Relaxed structures: Fd-3m NdMg2(111) on Fm-3m MgS(100)

5 cells of NdMg2(111) on 12 of MgS(100), with [1-21] along [001]; the film is strained by +1.6% and −2.2% in the plane and +0.3% along its normal. The learned potential PET-MAD placed the film on the substrate, for up to three pairs of terminations. DFT then relaxed up to 6 Å on each side of the interface, with the rest of the substrate held and the rest of the film rigid, and the same atoms of each slab alone.

The interface (144 Mg, 30 Nd and 84 S atoms), relaxed in r2SCAN+rVV10:
258
Lattice="7.3259 7.3259 0 -14.6518 7.3259 0 0 0 44.8" pbc="T T F"
S -1.833 1.828 6.833
S -9.159 5.491 6.833
S -5.496 5.491 6.833
S -1.833 5.491 6.833
S 1.83 5.491 6.833
S -12.822 9.153 6.833
S -9.159 9.153 6.833
S -5.496 9.153 6.833
S -1.833 9.154 6.833
S 1.83 9.153 6.833
S -9.159 12.816 6.833
S -5.496 12.816 6.833
Mg -3.666 3.662 7.016
Mg -0.003 3.662 7.016
Mg 3.66 3.662 7.016
Mg -10.992 7.325 7.016
Mg -7.329 7.325 7.016
Mg -3.666 7.325 7.016
Mg -0.003 7.325 7.016
Mg 3.66 7.325 7.016
Mg 7.323 7.325 7.016
Mg -7.329 10.988 7.016
Mg -3.666 10.988 7.016
Mg -0.003 10.988 7.016
Mg -1.832 1.831 9.444
Mg 1.831 1.831 9.444
Mg -9.158 5.494 9.444
Mg -5.495 5.494 9.444
Mg -1.832 5.494 9.444
Mg 1.831 5.494 9.444
Mg 5.494 5.494 9.444
Mg -9.158 9.156 9.444
Mg -5.495 9.156 9.444
Mg -1.832 9.156 9.444
Mg 1.831 9.156 9.444
Mg -5.495 12.819 9.444
S -3.664 3.66 9.524
S -0.001 3.66 9.524
S -10.99 7.323 9.524
S -7.327 7.323 9.524
S -3.664 7.323 9.524
S -0.001 7.323 9.524
S 3.662 7.323 9.524
S -10.99 10.986 9.524
S -7.327 10.986 9.524
S -3.664 10.986 9.524
S -0.001 10.986 9.524
S -7.327 14.649 9.524
Mg 0 0 12.088
S -1.832 1.831 12.088
S 1.831 1.831 12.088
Mg -7.326 3.663 12.088
Mg -3.663 3.663 12.088
Mg 0 3.663 12.088
Mg 3.663 3.663 12.088
S -9.157 5.494 12.088
S -5.494 5.494 12.088
S -1.832 5.494 12.088
S 1.832 5.494 12.088
S 5.494 5.494 12.088
Mg -10.989 7.326 12.088
Mg -7.326 7.326 12.088
Mg -3.663 7.326 12.088
Mg 0 7.326 12.088
Mg 3.663 7.326 12.088
S -9.157 9.157 12.088
S -5.494 9.157 12.088
S -1.831 9.157 12.088
S 1.831 9.157 12.088
Mg -7.326 10.989 12.088
Mg -3.663 10.989 12.088
S -5.494 12.82 12.088
S 0 0 14.678
Mg -1.832 1.831 14.678
Mg 1.831 1.831 14.678
S -7.326 3.663 14.678
S -3.663 3.663 14.678
S 0 3.663 14.678
S 3.663 3.663 14.678
Mg -9.157 5.494 14.678
Mg -5.494 5.494 14.678
Mg -1.832 5.494 14.678
Mg 1.832 5.494 14.678
Mg 5.494 5.494 14.678
S -10.989 7.326 14.678
S -7.326 7.326 14.678
S -3.663 7.326 14.678
S 0 7.326 14.678
S 3.663 7.326 14.678
Mg -9.157 9.157 14.678
Mg -5.494 9.157 14.678
Mg -1.831 9.157 14.678
Mg 1.831 9.157 14.678
S -7.326 10.989 14.678
S -3.663 10.989 14.678
Mg -5.494 12.82 14.678
Mg 0 0 17.268
S -1.832 1.831 17.268
S 1.831 1.831 17.268
Mg -7.326 3.663 17.268
Mg -3.663 3.663 17.268
Mg 0 3.663 17.268
Mg 3.663 3.663 17.268
S -9.157 5.494 17.268
S -5.494 5.494 17.268
S -1.832 5.494 17.268
S 1.832 5.494 17.268
S 5.494 5.494 17.268
Mg -10.989 7.326 17.268
Mg -7.326 7.326 17.268
Mg -3.663 7.326 17.268
Mg 0 7.326 17.268
Mg 3.663 7.326 17.268
S -9.157 9.157 17.268
S -5.494 9.157 17.268
S -1.831 9.157 17.268
S 1.831 9.157 17.268
Mg -7.326 10.989 17.268
Mg -3.663 10.989 17.268
S -5.494 12.82 17.268
S 0 3.662 19.809
Mg 1.803 5.465 19.836
S -0.002 7.357 19.805
S -10.957 10.985 19.81
Mg -1.803 1.858 19.873
Mg 1.788 1.864 19.883
S -3.679 3.676 19.888
Mg -1.797 5.448 19.881
Mg -9.154 5.508 19.893
Mg -5.507 5.48 19.859
Mg 5.51 5.526 19.874
S -10.977 7.3 19.873
S -7.34 7.349 19.901
S -3.687 7.335 19.871
S 3.666 7.327 19.858
Mg -9.183 9.148 19.882
Mg -1.84 9.133 19.88
Mg -5.48 9.16 19.904
Mg 1.867 9.17 19.874
S -7.322 10.944 19.891
S -3.638 10.977 19.898
S -0.042 10.995 19.889
Mg -5.509 12.804 19.862
S -7.311 14.634 19.886
Mg 3.668 3.789 22.276
Mg 0.118 7.335 22.269
S -1.83 1.829 22.427
S -5.573 5.512 22.411
S -1.812 5.519 22.442
S 1.818 5.486 22.38
Mg -11.047 7.292 22.421
Mg -3.691 7.272 22.418
Mg -7.37 7.415 22.443
S -12.794 9.175 22.443
Mg -3.569 10.945 22.441
Mg -0.037 10.876 22.446
S -5.475 12.739 22.413
S 5.497 5.508 22.506
Mg -14.612 7.311 22.549
Mg 3.624 7.287 22.457
S 1.845 9.156 22.505
Mg -7.436 10.948 22.453
Mg -3.672 3.699 22.557
S -1.825 9.067 22.578
S -9.252 9.158 22.599
S -9.149 5.541 22.792
S -5.445 9.163 22.779
Mg 0 3.656 23.145
Nd -6.609 5.377 25.031
Nd -5.593 11.674 25.035
Mg 2.169 5.805 25.095
Nd -1.373 6.619 25.069
Nd -11.66 9.6 25.062
Nd -2.195 1.434 25.159
Mg -8.015 9.102 25.222
Mg -1.874 10.258 25.218
Nd 1.444 9.243 25.456
Nd -9.048 12.412 25.456
Mg -3.536 4.385 25.683
Mg -13.884 7.427 25.68
Nd -10.165 6.292 25.791
Nd -4.67 8.127 25.809
Nd -0.055 3.573 26.64
Mg -1.542 8.688 27.836
Mg -9.598 9.417 27.834
Mg -8.118 4.284 27.908
Mg 2.945 4.31 27.932
Mg 0.681 6.581 27.927
Mg -7.397 7.238 27.872
Mg 3.587 7.219 27.866
Mg -6.68 10.168 27.917
Mg -3.719 10.897 27.875
Mg -5.206 5.089 28.046
Mg -5.867 13.081 28.049
Mg -0.813 0.58 28.129
Mg -3.05 2.817 28.129
Mg -2.311 5.769 28.121
Mg -12.509 8.647 28.116
Nd -10.266 6.524 29.814
Nd -4.428 8.022 29.804
Nd 1.391 9.467 29.794
Nd -8.82 12.35 29.803
Nd -0.027 3.619 29.974
Mg -6.884 5.537 30.481
Mg -1.024 7.002 30.481
Mg 4.837 8.467 30.481
Mg -11.28 9.932 30.481
Mg -5.419 11.397 30.481
Nd -3.483 4.54 31.102
Nd 2.377 6.005 31.102
Nd -13.74 7.47 31.102
Nd -7.879 8.936 31.102
Nd -2.018 10.401 31.102
Mg -1.265 2.36 32.986
Mg 1.664 3.092 32.992
Mg -6.395 3.83 32.988
Mg -0.534 5.295 32.988
Mg -8.592 6.022 32.992
Mg -5.66 6.755 32.986
Mg 5.327 6.76 32.988
Mg -2.731 7.487 32.992
Mg -10.791 8.226 32.988
Mg 0.2 8.22 32.986
Mg 3.129 8.952 32.992
Mg -4.93 9.691 32.988
Mg -10.056 11.151 32.986
Mg -7.127 11.883 32.992
Mg -4.195 12.616 32.986
Nd -3.45 4.577 34.954
Nd 2.41 6.042 34.954
Nd -13.707 7.507 34.954
Nd -7.846 8.972 34.954
Nd -1.985 10.437 34.954
Mg -0.06 3.572 35.489
Mg -10.317 6.502 35.489
Mg -4.456 7.968 35.489
Mg 1.405 9.433 35.489
Mg -8.851 12.363 35.489
Nd -6.925 5.504 36.142
Nd -1.065 6.969 36.142
Nd 4.796 8.434 36.142
Nd -11.321 9.9 36.142
Nd -5.46 11.365 36.142
Mg 0.401 1.862 37.978
Mg -4.716 3.312 37.963
Mg -1.776 4.04 37.982
Mg 1.145 4.777 37.963
Mg 4.085 5.505 37.982
Mg -3.994 6.258 37.978
Mg -12.032 6.97 37.982
Mg -9.112 7.708 37.963
Mg 1.866 7.723 37.978
Mg -6.171 8.435 37.982
Mg -3.251 9.173 37.963
Mg -0.31 9.901 37.982
Mg -8.39 10.653 37.978
Mg -2.529 12.118 37.978
Mg -7.646 13.569 37.963

The strained slab of Fd-3m NdMg2(111) alone (60 Mg and 30 Nd atoms), relaxed in r2SCAN+rVV10:
90
Lattice="7.3259 7.3259 0 -14.6518 7.3259 0 0 0 26.88" pbc="T T F"
Nd -7.68 4.886 6.986
Nd -1.804 6.365 6.993
Nd 4.037 7.813 6.983
Nd -12.062 9.296 6.993
Nd -6.216 10.748 6.987
Mg -4.27 3.896 7.307
Mg 1.587 5.36 7.312
Mg -8.668 8.288 7.31
Mg -2.811 9.758 7.31
Mg -7.202 14.155 7.307
Nd -0.829 2.939 8.11
Nd -11.084 5.869 8.106
Nd -5.227 7.337 8.106
Nd 0.634 8.799 8.096
Nd -9.623 11.729 8.096
Mg -3.76 2.204 9.913
Mg 2.104 3.671 9.918
Mg -5.964 4.408 9.915
Mg -3.035 5.133 9.918
Mg -0.102 5.876 9.919
Mg -8.153 6.6 9.916
Mg 2.826 6.598 9.917
Mg 5.757 7.339 9.914
Mg -13.291 8.063 9.918
Mg -2.293 8.068 9.917
Mg -10.358 8.805 9.918
Mg -7.43 9.528 9.918
Mg -4.5 10.272 9.917
Mg -1.57 10.993 9.918
Mg -6.691 12.462 9.914
Nd -0.816 2.962 11.828
Nd -11.074 5.894 11.828
Nd -5.21 7.357 11.829
Nd 0.648 8.823 11.829
Nd -9.607 11.752 11.829
Mg -7.68 4.891 12.436
Mg -1.819 6.356 12.436
Mg 4.042 7.821 12.436
Mg -12.075 9.286 12.436
Mg -6.215 10.752 12.436
Nd -4.279 3.894 13.057
Nd 1.582 5.359 13.057
Nd -8.674 8.29 13.057
Nd -2.814 9.755 13.057
Nd -7.209 14.151 13.057
Mg -2.06 1.714 14.941
Mg 0.869 2.446 14.947
Mg -1.33 4.649 14.943
Mg -9.388 5.376 14.947
Mg -6.456 6.109 14.941
Mg 4.531 6.115 14.943
Mg -3.527 6.841 14.947
Mg -11.586 7.58 14.943
Mg -0.595 7.575 14.941
Mg 2.334 8.306 14.947
Mg -5.725 9.045 14.943
Mg -10.851 10.505 14.941
Mg 0.135 10.51 14.943
Mg -7.923 11.237 14.947
Mg -4.991 11.97 14.941
Nd -4.246 3.931 16.909
Nd 1.615 5.396 16.909
Nd -8.642 8.326 16.909
Nd -2.781 9.792 16.909
Nd -7.176 14.187 16.909
Mg -0.856 2.926 17.445
Mg -11.112 5.857 17.445
Mg -5.251 7.322 17.445
Mg 0.609 8.787 17.445
Mg -9.647 11.717 17.445
Nd -7.721 4.858 18.097
Nd -1.86 6.324 18.097
Nd 4.001 7.789 18.097
Nd -12.116 9.254 18.097
Nd -6.255 10.719 18.097
Mg -0.394 1.216 19.933
Mg -2.571 3.394 19.937
Mg 0.349 4.132 19.919
Mg 3.29 4.859 19.937
Mg -4.79 5.612 19.933
Mg -9.907 7.062 19.919
Mg 1.071 7.077 19.933
Mg -6.967 7.79 19.937
Mg -4.046 8.527 19.919
Mg -1.106 9.255 19.937
Mg -9.185 10.008 19.933
Mg 1.814 9.992 19.919
Mg -3.325 11.473 19.933
Mg -8.442 12.923 19.919
Mg -5.501 13.65 19.937

The interface (144 Mg, 30 Nd and 84 S atoms), relaxed in r2SCAN+rVV10:
258
Lattice="7.3259 7.3259 0 -14.6518 7.3259 0 0 0 44.8" pbc="T T F"
S -1.833 1.828 6.859
S -9.159 5.491 6.859
S -5.496 5.491 6.859
S -1.833 5.491 6.859
S 1.83 5.491 6.859
S -12.822 9.153 6.859
S -9.159 9.153 6.859
S -5.496 9.153 6.859
S -1.833 9.154 6.859
S 1.83 9.153 6.859
S -9.159 12.816 6.859
S -5.496 12.816 6.859
Mg -3.666 3.662 7.042
Mg -0.003 3.662 7.042
Mg 3.66 3.662 7.042
Mg -10.992 7.325 7.042
Mg -7.329 7.325 7.042
Mg -3.666 7.325 7.042
Mg -0.003 7.325 7.042
Mg 3.66 7.325 7.042
Mg 7.323 7.325 7.042
Mg -7.329 10.988 7.042
Mg -3.666 10.988 7.042
Mg -0.003 10.988 7.042
Mg -1.832 1.831 9.47
Mg 1.831 1.831 9.47
S -3.664 3.66 9.55
S -0.001 3.66 9.55
Mg -9.158 5.494 9.47
Mg -5.495 5.494 9.47
Mg -1.832 5.494 9.47
Mg 1.831 5.494 9.47
Mg 5.494 5.494 9.47
S -10.99 7.323 9.55
S -7.327 7.323 9.55
S -3.664 7.323 9.55
S -0.001 7.323 9.55
S 3.662 7.323 9.55
Mg -9.158 9.156 9.47
Mg -5.495 9.156 9.47
Mg -1.832 9.156 9.47
Mg 1.831 9.156 9.47
S -10.99 10.986 9.55
S -7.327 10.986 9.55
S -3.664 10.986 9.55
S -0.001 10.986 9.55
Mg -5.495 12.819 9.47
S -7.327 14.649 9.55
Mg 0 0 12.114
S -1.832 1.831 12.114
S 1.831 1.831 12.114
Mg -7.326 3.663 12.114
Mg -3.663 3.663 12.114
Mg 0 3.663 12.114
Mg 3.663 3.663 12.114
S -9.157 5.494 12.114
S -5.494 5.494 12.114
S -1.832 5.494 12.114
S 1.832 5.494 12.114
S 5.494 5.494 12.114
Mg -10.989 7.326 12.114
Mg -7.326 7.326 12.114
Mg -3.663 7.326 12.114
Mg 0 7.326 12.114
Mg 3.663 7.326 12.114
S -9.157 9.157 12.114
S -5.494 9.157 12.114
S -1.831 9.157 12.114
S 1.831 9.157 12.114
Mg -7.326 10.989 12.114
Mg -3.663 10.989 12.114
S -5.494 12.82 12.114
S 0 0 14.704
Mg -1.832 1.831 14.704
Mg 1.831 1.831 14.704
S -7.326 3.663 14.704
S -3.663 3.663 14.704
S 0 3.663 14.704
S 3.663 3.663 14.704
Mg -9.157 5.494 14.704
Mg -5.494 5.494 14.704
Mg -1.832 5.494 14.704
Mg 1.832 5.494 14.704
Mg 5.494 5.494 14.704
S -10.989 7.326 14.704
S -7.326 7.326 14.704
S -3.663 7.326 14.704
S 0 7.326 14.704
S 3.663 7.326 14.704
Mg -9.157 9.157 14.704
Mg -5.494 9.157 14.704
Mg -1.831 9.157 14.704
Mg 1.831 9.157 14.704
S -7.326 10.989 14.704
S -3.663 10.989 14.704
Mg -5.494 12.82 14.704
Mg 0 0 17.294
S -1.832 1.831 17.294
S 1.831 1.831 17.294
Mg -7.326 3.663 17.294
Mg -3.663 3.663 17.294
Mg 0 3.663 17.294
Mg 3.663 3.663 17.294
S -9.157 5.494 17.294
S -5.494 5.494 17.294
S -1.832 5.494 17.294
S 1.832 5.494 17.294
S 5.494 5.494 17.294
Mg -10.989 7.326 17.294
Mg -7.326 7.326 17.294
Mg -3.663 7.326 17.294
Mg 0 7.326 17.294
Mg 3.663 7.326 17.294
S -9.157 9.157 17.294
S -5.494 9.157 17.294
S -1.831 9.157 17.294
S 1.831 9.157 17.294
Mg -7.326 10.989 17.294
Mg -3.663 10.989 17.294
S -5.494 12.82 17.294
S 0.007 0.02 19.832
S -3.659 3.666 19.82
S -7.307 7.334 19.84
Mg -1.837 1.838 19.9
Mg 1.842 1.856 19.924
S -0.001 3.661 19.926
S 3.662 3.664 19.93
Mg -9.154 5.499 19.888
Mg -5.49 5.487 19.896
Mg -1.818 5.506 19.936
Mg 1.812 5.484 19.949
Mg 5.492 5.495 19.887
S -11.008 7.321 19.88
S -3.665 7.322 19.921
S 3.652 7.317 19.855
Mg -9.181 9.147 19.905
Mg -1.84 9.135 19.944
Mg 1.814 9.137 19.91
Mg -5.469 9.168 19.919
S -7.334 10.969 19.872
S -3.658 10.99 19.915
S -0.01 10.977 19.857
Mg -5.506 12.802 19.898
S -0.01 7.316 19.953
Mg -0.009 0.042 22.309
Mg -3.679 3.647 22.286
Mg -7.269 7.317 22.324
Mg -10.998 7.248 22.449
Mg 3.659 7.313 22.382
Mg -7.392 10.982 22.424
Mg -0.014 10.977 22.383
S -1.862 1.83 22.508
S -9.111 5.532 22.464
S -5.497 5.459 22.503
S 5.534 5.542 22.458
S -9.148 9.1 22.505
S 1.864 9.187 22.492
Mg -3.652 11.101 22.525
S -5.551 12.824 22.487
Mg -0.037 3.599 22.578
S -1.878 5.45 22.59
S 1.834 5.473 22.588
Mg -3.734 7.293 22.563
S -12.826 9.134 22.6
S -5.506 9.161 22.581
S -1.859 9.163 22.587
Mg -10.871 11.009 22.579
Mg 0.066 7.4 22.684
Mg -5.727 4.013 24.993
Mg -8.157 6.035 25.027
Mg 5.906 6.632 25.002
Mg 3.853 9.028 24.974
Mg -2.738 4.71 25.085
Mg 3.006 6.082 25.145
Mg -13.01 7.597 25.053
Mg -10.085 8.484 25.115
Mg -7.194 9.082 25.055
Mg -1.358 10.451 25.134
Mg -6.288 12.019 25.096
Mg 2.242 3.207 25.191
Mg 0.167 5.433 25.221
Mg -1.986 7.613 25.205
Mg -4.253 9.659 25.17
Nd 0.824 8.28 26.926
Nd -0.557 2.525 26.961
Nd -4.919 6.874 26.965
Nd -9.368 11.199 26.953
Nd -3.57 12.758 26.961
Mg -7.408 4.412 27.482
Mg 4.29 7.368 27.478
Mg -11.831 8.802 27.549
Mg -5.977 10.282 27.538
Mg -1.585 5.862 27.586
Nd -4.005 3.425 27.857
Nd -8.362 7.771 27.94
Nd -7.007 13.734 27.912
Nd 1.846 4.902 28.195
Nd -2.565 9.298 28.152
Mg -1.797 1.254 30.006
Mg 1.132 1.986 30.012
Mg -1.066 4.189 30.008
Mg -9.124 4.916 30.012
Mg -6.192 5.649 30.006
Mg 4.795 5.655 30.008
Mg -3.263 6.381 30.012
Mg -11.322 7.12 30.008
Mg -0.332 7.114 30.006
Mg 2.597 7.846 30.012
Mg -5.462 8.585 30.008
Mg -10.588 10.045 30.006
Mg 0.399 10.05 30.008
Mg -7.659 10.777 30.012
Mg -4.727 11.51 30.006
Nd -3.972 3.466 31.893
Nd 1.889 4.931 31.893
Nd -8.368 7.862 31.893
Nd -2.507 9.327 31.893
Nd -6.903 13.723 31.893
Mg -0.579 2.477 32.511
Mg -4.974 6.873 32.511
Mg 0.887 8.338 32.511
Mg -9.37 11.268 32.511
Mg -3.509 12.733 32.511
Nd -7.434 4.411 33.132
Nd -1.573 5.876 33.132
Nd 4.288 7.341 33.132
Nd -11.83 8.806 33.132
Nd -5.969 10.272 33.132
Mg -0.094 0.755 35.047
Mg -4.49 5.15 35.047
Mg 1.371 6.615 35.047
Mg -8.885 9.546 35.047
Mg -3.024 11.011 35.047
Mg -2.299 2.959 35.054
Mg 0.634 3.68 35.053
Mg 3.562 4.424 35.054
Mg -9.623 6.611 35.053
Mg -6.694 7.354 35.054
Mg -3.762 8.076 35.053
Mg -0.834 8.82 35.054
Mg 2.099 9.541 35.053
Mg -8.157 12.472 35.053
Mg -5.229 13.215 35.054
Nd -7.383 4.459 36.959
Nd -1.522 5.924 36.959
Nd 4.338 7.389 36.959
Nd -11.778 8.854 36.959
Nd -5.918 10.32 36.959
Mg -4.045 3.407 37.675
Mg 1.816 4.872 37.675
Mg -8.44 7.803 37.675
Mg -2.58 9.268 37.675
Mg -6.975 13.664 37.675
Nd -0.683 2.362 38.003
Nd -5.079 6.758 38.003
Nd 0.782 8.223 38.003
Nd -9.475 11.153 38.003
Nd -3.614 12.619 38.003

The strained slab of Fd-3m NdMg2(111) alone (60 Mg and 30 Nd atoms), relaxed in r2SCAN+rVV10:
90
Lattice="7.3259 7.3259 0 -14.6518 7.3259 0 0 0 26.88" pbc="T T F"
Mg 2.323 3.145 6.954
Mg -5.759 3.904 6.956
Mg -2.808 4.628 6.975
Mg 0.101 5.37 6.956
Mg -7.933 6.075 6.955
Mg 3.051 6.094 6.976
Mg 5.961 6.834 6.956
Mg -2.073 7.541 6.954
Mg -13.066 7.558 6.975
Mg -10.155 8.299 6.956
Mg -7.205 9.024 6.976
Mg 3.788 9.005 6.955
Mg -4.295 9.764 6.956
Mg -1.344 10.49 6.975
Mg -6.468 11.936 6.955
Nd -0.613 2.431 8.87
Nd -5.009 6.824 8.869
Nd 0.852 8.29 8.87
Nd -9.404 11.221 8.871
Nd -3.544 12.686 8.87
Mg -7.461 4.38 9.44
Mg -1.6 5.845 9.439
Mg 4.26 7.31 9.44
Mg -11.856 8.775 9.439
Mg -5.996 10.24 9.44
Nd -4.058 3.385 9.939
Nd 1.802 4.849 9.941
Nd -8.454 7.78 9.94
Nd -2.592 9.247 9.939
Nd -6.988 13.64 9.94
Mg -1.837 1.206 11.939
Mg 1.092 1.938 11.946
Mg -1.107 4.141 11.941
Mg -9.164 4.868 11.946
Mg -6.233 5.601 11.939
Mg 4.754 5.607 11.941
Mg -3.304 6.333 11.946
Mg -11.363 7.072 11.941
Mg -0.372 7.067 11.939
Mg 2.557 7.799 11.946
Mg -5.502 8.537 11.941
Mg -10.628 9.997 11.939
Mg 0.359 10.002 11.941
Mg -7.699 10.729 11.946
Mg -4.767 11.462 11.939
Nd -4.012 3.418 13.826
Nd 1.848 4.884 13.826
Nd -8.408 7.814 13.826
Nd -2.547 9.279 13.826
Nd -6.943 13.675 13.826
Mg -0.619 2.429 14.444
Mg -5.015 6.825 14.444
Mg 0.846 8.29 14.444
Mg -9.41 11.22 14.444
Mg -3.549 12.686 14.444
Nd -7.474 4.363 15.065
Nd -1.614 5.828 15.065
Nd 4.247 7.293 15.065
Nd -11.87 8.759 15.065
Nd -6.009 10.224 15.065
Mg -0.134 0.707 16.98
Mg -2.339 2.911 16.987
Mg 0.594 3.633 16.986
Mg 3.522 4.376 16.987
Mg -4.53 5.102 16.98
Mg -9.663 6.563 16.986
Mg 1.331 6.567 16.98
Mg -6.735 7.307 16.987
Mg -3.802 8.028 16.986
Mg -0.874 8.772 16.987
Mg -8.925 9.498 16.98
Mg 2.059 9.493 16.986
Mg -3.065 10.963 16.98
Mg -8.198 12.424 16.986
Mg -5.27 13.168 16.987
Nd -7.423 4.411 18.892
Nd -1.562 5.876 18.892
Nd 4.298 7.342 18.892
Nd -11.819 8.807 18.892
Nd -5.958 10.272 18.892
Mg -4.085 3.36 19.608
Mg 1.776 4.825 19.608
Mg -8.481 7.755 19.608
Mg -2.62 9.22 19.608
Mg -7.015 13.616 19.608
Nd -0.724 2.314 19.936
Nd -5.119 6.71 19.936
Nd 0.741 8.175 19.936
Nd -9.515 11.106 19.936
Nd -3.654 12.571 19.936
